Relaxed surfaces of Se15LuSLiMg13Ca (R3m)

Miller indices refer to the conventional cell with roughly a = 3.9 Å, c = 153.6 Å. A slab's termination, or an adsorbate's site, needn't be the most stable one. Unless it was free, the lattice is the bulk crystal's, which may come from another functional.

A (0001) slab (1 Ca, 1 Li, 1 Lu, 13 Mg, 1 S and 15 Se atoms), relaxed in r2SCAN with the first 25 atoms held:
32
Lattice="3.9062 0 0 -1.9531 3.3829 0 0 0 63.799" pbc="T T F"
Mg 0 2.255 13.255
Se 1.953 1.128 14.9
Mg 0 0 16.402
Se 0 2.255 18.047
Mg 1.953 1.128 19.549
Se 0 0 21.194
Mg 0 2.255 22.696
Se 1.953 1.128 24.341
Mg 0 0 25.843
Se 0 2.255 27.488
Mg 1.953 1.128 28.99
Se 0 0 30.635
Mg 0 2.255 32.137
Se 1.953 1.128 33.782
Mg 0 0 35.284
Se 0 2.255 36.929
Mg 1.953 1.128 38.431
Se 0 0 40.076
Mg 0 2.255 41.578
Se 1.953 1.128 43.223
Mg 0 0 44.726
Se 0 2.255 46.37
Mg 1.953 1.128 47.878
Se 0 0 49.482
Ca 0 2.255 51.244
Li 0 0 7.682
Se 0 2.255 8.555
Mg 1.953 1.128 10.115
Se 0 0 11.712
Se 1.953 1.128 53.06
Lu 0 0 54.933
S 0 2.255 56.148

A (11-20) slab (6 Ca, 6 Li, 6 Lu, 78 Mg, 6 S and 90 Se atoms), relaxed in r2SCAN with the first 64 atoms held:
192
Lattice="6.7658 0 0 2.2553 51.2134 0 0 0 25.0056" pbc="T T F"
Lu 2.255 1.827 11.526
S 4.511 3.072 11.526
Li 4.511 5.726 11.526
Se 6.766 6.704 11.526
Mg 2.255 8.209 11.526
Se 4.511 9.86 11.526
Mg 6.766 11.361 11.526
Se 2.255 13.006 11.526
Mg 4.511 14.508 11.526
Se 6.766 16.153 11.526
Mg 2.255 17.655 11.526
Se 4.511 19.3 11.526
Mg 6.766 20.802 11.526
Se 2.255 22.447 11.526
Mg 4.511 23.95 11.526
Se 6.766 25.594 11.526
Mg 2.255 27.096 11.526
Se 4.511 28.741 11.526
Mg 6.766 30.243 11.526
Se 2.255 31.888 11.526
Mg 4.511 33.39 11.526
Se 6.766 35.035 11.526
Mg 2.255 36.537 11.526
Se 4.511 38.183 11.526
Mg 6.766 39.685 11.526
Se 2.255 41.33 11.526
Mg 4.511 42.832 11.526
Se 6.766 44.477 11.526
Mg 2.255 45.985 11.526
Se 4.511 47.588 11.526
Ca 6.766 49.351 11.526
Se 2.255 51.208 11.526
Lu 5.638 1.827 13.479
S 1.128 3.072 13.479
Li 1.128 5.726 13.479
Se 3.383 6.704 13.479
Mg 5.638 8.209 13.479
Se 1.128 9.86 13.479
Mg 3.383 11.361 13.479
Se 5.638 13.006 13.479
Mg 1.128 14.508 13.479
Se 3.383 16.153 13.479
Mg 5.638 17.655 13.479
Se 1.128 19.3 13.479
Mg 3.383 20.802 13.479
Se 5.638 22.447 13.479
Mg 1.128 23.95 13.479
Se 3.383 25.594 13.479
Mg 5.638 27.096 13.479
Se 7.893 28.741 13.479
Mg 3.383 30.243 13.479
Se 5.638 31.888 13.479
Mg 7.893 33.39 13.479
Se 3.383 35.035 13.479
Mg 5.638 36.537 13.479
Se 7.893 38.183 13.479
Mg 3.383 39.685 13.479
Se 5.638 41.33 13.479
Mg 7.893 42.832 13.479
Se 3.383 44.477 13.479
Mg 5.638 45.985 13.479
Se 7.893 47.588 13.479
Ca 3.383 49.351 13.479
Se 5.638 51.208 13.479
Se 6.732 0.049 7.433
S 4.262 2.952 7.432
Se 0.363 6.708 7.381
Se 4.337 47.588 7.378
Ca 6.651 49.374 7.426
Se 4.636 9.794 7.565
Se 2.32 12.923 7.59
Se 6.81 16.084 7.583
Se 4.546 19.243 7.582
Se 2.285 22.396 7.582
Se 6.792 25.547 7.582
Se 4.534 28.697 7.583
Se 2.275 31.848 7.583
Se 6.781 35.001 7.584
Se 4.519 38.16 7.586
Se 2.258 41.329 7.593
Se 6.745 44.478 7.566
Li 5.011 5.472 7.657
Lu 2.067 1.839 7.774
Mg 2.431 8.187 7.921
Mg 6.792 11.308 7.925
Mg 4.471 14.451 7.915
Mg 2.196 17.603 7.911
Mg 6.702 20.755 7.911
Mg 4.444 23.904 7.91
Mg 2.186 27.052 7.91
Mg 6.694 30.202 7.911
Mg 4.437 33.351 7.911
Mg 2.178 36.503 7.912
Mg 6.682 39.66 7.913
Mg 4.426 42.826 7.913
Mg 2.175 45.993 7.877
Mg 5.775 8.098 9.285
Mg 5.577 46.064 9.287
Lu 5.5 1.85 9.363
Se 3.578 6.534 9.447
Mg 3.459 11.305 9.411
Mg 1.175 14.472 9.399
Mg 5.674 17.629 9.392
Mg 3.412 20.783 9.393
Mg 1.153 23.935 9.394
Mg 5.661 27.085 9.394
Mg 3.403 30.235 9.394
Mg 7.91 33.387 9.394
Mg 5.65 36.541 9.395
Mg 3.387 39.702 9.398
Mg 7.881 42.871 9.4
Se 7.767 47.699 9.42
Ca 3.322 49.372 9.377
Se 5.588 51.199 9.428
Li 1.206 5.732 9.493
S 1.013 3.118 9.614
Se 1.211 9.8 9.583
Se 5.693 12.968 9.574
Se 3.424 16.122 9.573
Se 1.163 19.274 9.575
Se 5.67 22.424 9.577
Se 3.413 25.573 9.577
Se 7.922 28.722 9.577
Se 5.665 31.871 9.577
Se 3.407 35.022 9.576
Se 7.914 38.175 9.574
Se 5.653 41.332 9.574
Se 3.384 44.504 9.573
S 4.396 3.118 15.392
Se 4.594 9.8 15.422
Se 2.31 12.968 15.432
Se 6.807 16.122 15.433
Se 4.546 19.274 15.43
Se 2.287 22.424 15.429
Se 6.796 25.573 15.429
Se 4.539 28.722 15.429
Se 2.282 31.871 15.429
Se 6.79 35.022 15.429
Se 4.531 38.175 15.432
Se 2.27 41.332 15.432
Se 6.767 44.504 15.433
Li 4.588 5.732 15.512
Lu 2.117 1.85 15.643
Se 6.961 6.534 15.558
Mg 6.842 11.305 15.594
Mg 4.557 14.472 15.606
Mg 2.291 17.629 15.614
Mg 6.795 20.783 15.612
Mg 4.536 23.935 15.612
Mg 2.278 27.085 15.612
Mg 6.785 30.235 15.611
Mg 4.527 33.387 15.611
Mg 2.267 36.541 15.611
Mg 6.77 39.702 15.607
Mg 4.498 42.871 15.606
Se 4.384 47.699 15.586
Ca 6.705 49.372 15.629
Se 8.971 51.199 15.577
Mg 2.392 8.098 15.721
Mg 2.195 46.064 15.719
Mg 5.814 8.187 17.085
Mg 3.409 11.308 17.08
Mg 1.088 14.451 17.091
Mg 5.579 17.603 17.094
Mg 3.319 20.755 17.095
Mg 1.061 23.904 17.095
Mg 5.569 27.052 17.095
Mg 3.311 30.202 17.095
Mg 7.82 33.351 17.094
Mg 5.561 36.503 17.094
Mg 3.3 39.66 17.093
Mg 7.809 42.826 17.093
Mg 5.558 45.993 17.128
Lu 5.45 1.839 17.231
Li 1.629 5.472 17.349
Se 1.253 9.794 17.44
Se 5.703 12.923 17.415
Se 3.427 16.084 17.423
Se 1.163 19.243 17.423
Se 5.668 22.396 17.423
Se 3.409 25.547 17.423
Se 7.917 28.697 17.423
Se 5.658 31.848 17.422
Se 3.398 35.001 17.421
Se 7.902 38.16 17.419
Se 5.641 41.329 17.413
Se 3.362 44.478 17.439
Se 3.349 0.049 17.573
S 0.879 2.952 17.574
Se 3.745 6.708 17.625
Se 7.72 47.588 17.627
Ca 3.268 49.374 17.579

A (1 0 -1 34) slab (4 Ca, 4 Li, 4 Lu, 52 Mg, 4 S and 60 Se atoms), relaxed in r2SCAN with the first 64 atoms held:
128
Lattice="3.9062 0 0 0 63.9744 0 0 0 24.9556" pbc="T T F"
Lu 1.953 21.511 10.328
Se 0 19.369 10.523
S 0 23.184 10.485
Ca 1.953 17.206 10.734
Se 0 11.277 10.947
Mg 1.953 13.16 10.946
Se 0 15.119 10.887
Se 0 7.406 11.027
Mg 1.953 9.284 11.03
Se 0 3.535 11.108
Mg 1.953 5.413 11.111
Mg 1.953 1.542 11.191
Se 0 63.639 11.189
Se 0 55.897 11.35
Se 0 59.768 11.269
Mg 1.953 61.646 11.272
Se 0 52.026 11.431
Mg 1.953 53.904 11.433
Mg 1.953 57.775 11.352
Se 0 48.155 11.511
Mg 1.953 50.033 11.513
Li 1.953 27.336 11.602
Se 0 44.284 11.592
Mg 1.953 46.163 11.594
Se 0 40.413 11.672
Mg 1.953 42.292 11.675
Se 0 32.672 11.833
Mg 1.953 34.55 11.836
Se 0 36.543 11.753
Mg 1.953 38.421 11.755
Se 0 28.795 11.919
Mg 1.953 30.675 11.919
Lu 0 23.539 13.036
Se 1.953 21.396 13.232
S 1.953 25.211 13.193
Ca 0 19.233 13.442
Se 1.953 17.147 13.595
Se 1.953 9.433 13.735
Mg 0 11.312 13.738
Se 1.953 13.304 13.655
Mg 0 15.187 13.654
Se 1.953 5.562 13.816
Mg 0 7.441 13.819
Se 1.953 1.691 13.897
Mg 0 3.57 13.899
Se 1.953 61.795 13.977
Mg 0 63.673 13.98
Se 1.953 54.053 14.139
Mg 0 55.932 14.141
Se 1.953 57.924 14.058
Mg 0 59.802 14.061
Se 1.953 50.182 14.219
Mg 0 52.061 14.222
Li 0 29.363 14.31
Se 1.953 46.312 14.3
Mg 0 48.19 14.302
Se 1.953 42.441 14.38
Mg 0 44.319 14.383
Se 1.953 34.7 14.541
Mg 0 36.577 14.544
Se 1.953 38.57 14.461
Mg 0 40.448 14.463
Se 1.953 30.822 14.627
Mg 0 32.703 14.627
Se 1.953 17.172 7.68
S 1.953 20.903 7.739
Lu 0 19.224 7.832
Se 1.953 12.923 8.043
Ca 0 14.944 7.986
Se 1.953 9.187 8.206
Se 1.953 5.36 8.284
Mg 0 11.007 8.342
Se 1.953 1.511 8.366
Mg 0 7.197 8.432
Se 1.953 61.626 8.448
Mg 0 3.361 8.508
Se 1.953 57.761 8.528
Se 1.953 53.894 8.609
Mg 0 63.484 8.587
Se 1.953 50.027 8.688
Mg 0 55.759 8.747
Mg 0 59.624 8.667
Se 1.953 42.297 8.845
Se 1.953 46.161 8.767
Mg 0 51.893 8.828
Se 1.953 38.44 8.92
Mg 0 48.026 8.909
Se 1.953 26.969 9.023
Se 1.953 34.592 8.991
Mg 0 44.163 8.99
Li 0 25.605 9.096
Se 1.953 30.762 9.062
Mg 0 40.307 9.072
Mg 0 32.644 9.242
Mg 0 36.465 9.156
Mg 0 28.834 9.322
Lu 1.953 25.713 15.734
Se 0 23.458 16.005
S 0 27.226 16.077
Mg 1.953 17.265 16.222
Ca 1.953 21.392 16.201
Mg 1.953 9.424 16.349
Mg 1.953 13.325 16.275
Mg 1.953 5.538 16.427
Se 0 15.321 16.414
Se 0 19.191 16.398
Mg 1.953 1.661 16.507
Se 0 11.432 16.503
Se 0 7.551 16.589
Mg 1.953 61.761 16.587
Se 0 3.673 16.672
Mg 1.953 54.018 16.747
Mg 1.953 57.888 16.667
Mg 1.953 50.149 16.827
Se 0 59.902 16.835
Se 0 63.774 16.754
Mg 1.953 46.283 16.908
Se 0 56.032 16.916
Li 1.953 31.52 17.025
Mg 1.953 42.424 16.988
Se 0 52.163 16.997
Mg 1.953 38.578 17.069
Se 0 48.298 17.078
Mg 1.953 34.758 17.158
Se 0 40.59 17.24
Se 0 44.438 17.159
Se 0 36.764 17.321
Se 0 32.991 17.422

A (1 0 -1 31) slab (4 Ca, 4 Li, 4 Lu, 52 Mg, 4 S and 60 Se atoms), relaxed in r2SCAN with the first 64 atoms held:
128
Lattice="3.9062 0 0 -1.9531 62.0063 0 0 0 25.1686" pbc="T T F"
Li 1.953 48.936 10.414
Se 0 50.38 10.794
Mg 1.953 52.258 10.877
Se 0 54.257 10.878
Mg 1.953 56.133 10.963
Se 0 58.127 10.967
Mg 0 1.868 11.14
Se 1.953 3.862 11.144
Mg 1.953 60.004 11.051
Se 0 61.998 11.055
Mg 0 5.739 11.228
Se 1.953 7.733 11.232
Mg 0 9.609 11.317
Se 1.953 11.604 11.321
Mg 0 13.48 11.405
Se 1.953 15.474 11.41
Mg 0 17.351 11.494
Se 1.953 19.345 11.498
Mg 0 21.221 11.583
Se 1.953 23.216 11.587
Mg 0 25.092 11.671
Se 1.953 27.087 11.675
Lu 0 45.08 11.681
Mg 0 28.963 11.76
Se 1.953 30.957 11.764
Mg 0 32.834 11.848
Se 1.953 42.931 11.783
Se 1.953 34.828 11.852
Mg 0 36.709 11.933
Ca 0 40.761 11.898
S 1.953 46.744 11.911
Se 1.953 38.669 11.961
Li 0 50.843 13.208
Se 1.953 52.287 13.588
Mg 0 54.165 13.671
Se 1.953 56.164 13.672
Se 0 1.899 13.849
Mg 0 58.04 13.757
Se 1.953 60.034 13.761
Mg 0 61.911 13.845
Mg 1.953 3.775 13.934
Se 0 5.769 13.938
Mg 1.953 7.646 14.022
Se 0 9.64 14.026
Mg 1.953 11.517 14.111
Se 0 13.511 14.115
Mg 1.953 15.387 14.2
Se 0 17.381 14.204
Mg 1.953 19.258 14.288
Se 0 21.252 14.292
Mg 1.953 23.128 14.377
Se 0 25.123 14.381
Mg 1.953 26.999 14.465
Se 0 28.994 14.469
Lu 1.953 46.987 14.475
Mg 1.953 30.87 14.554
Se 0 32.864 14.558
Mg 1.953 34.741 14.642
Se 0 36.735 14.646
Se 0 44.838 14.577
Mg 1.953 38.616 14.727
Ca 1.953 42.668 14.692
S 0 48.651 14.705
Se 0 40.577 14.755
Se 1.953 48.645 7.841
Li 0 47.292 7.873
Se 1.953 52.447 8.023
Se 1.953 56.287 8.12
Mg 0 50.532 8.201
Se 1.953 60.141 8.218
Se 0 1.995 8.312
Mg 0 54.337 8.29
Se 0 5.859 8.404
Mg 0 58.161 8.37
Mg 1.953 -0.001 8.454
Mg 1.953 3.855 8.54
Se 0 9.726 8.494
Mg 1.953 7.718 8.627
Se 0 13.593 8.583
Mg 1.953 11.584 8.715
Se 0 17.46 8.672
Mg 1.953 15.451 8.803
Se 0 21.325 8.76
Se 0 25.185 8.848
Se 0 40.89 8.841
Mg 1.953 19.315 8.892
Se 0 29.036 8.934
Mg 1.953 23.176 8.981
Se 0 32.866 9.023
Se 0 36.613 9.023
S 0 44.633 9.032
Mg 1.953 27.028 9.07
Ca 1.953 38.635 9.056
Lu 1.953 42.918 9.088
Mg 1.953 30.865 9.161
Mg 1.953 34.68 9.238
Li 1.953 52.606 16.277
Mg 1.953 56.065 16.286
Se 0 54.288 16.43
Mg 1.953 59.906 16.368
Mg 0 1.757 16.455
Mg 0 5.621 16.542
Se 0 58.086 16.536
Mg 0 9.49 16.631
Se 0 61.922 16.623
Se 1.953 3.768 16.712
Mg 0 13.36 16.719
Se 1.953 7.63 16.8
Mg 0 17.231 16.808
Se 1.953 11.496 16.888
Mg 0 21.103 16.897
Se 1.953 15.365 16.976
Mg 0 24.977 16.987
Se 1.953 19.236 17.064
Mg 0 28.854 17.076
Se 1.953 23.107 17.152
Se 1.953 26.981 17.24
Mg 0 32.739 17.168
Se 1.953 30.858 17.326
Mg 0 36.637 17.264
Lu 0 48.998 17.271
Se 1.953 34.738 17.409
Mg 0 40.571 17.384
Se 1.953 46.752 17.44
Se 1.953 38.623 17.491
Ca 0 44.682 17.543
Se 1.953 42.483 17.645
S 1.953 50.484 17.717
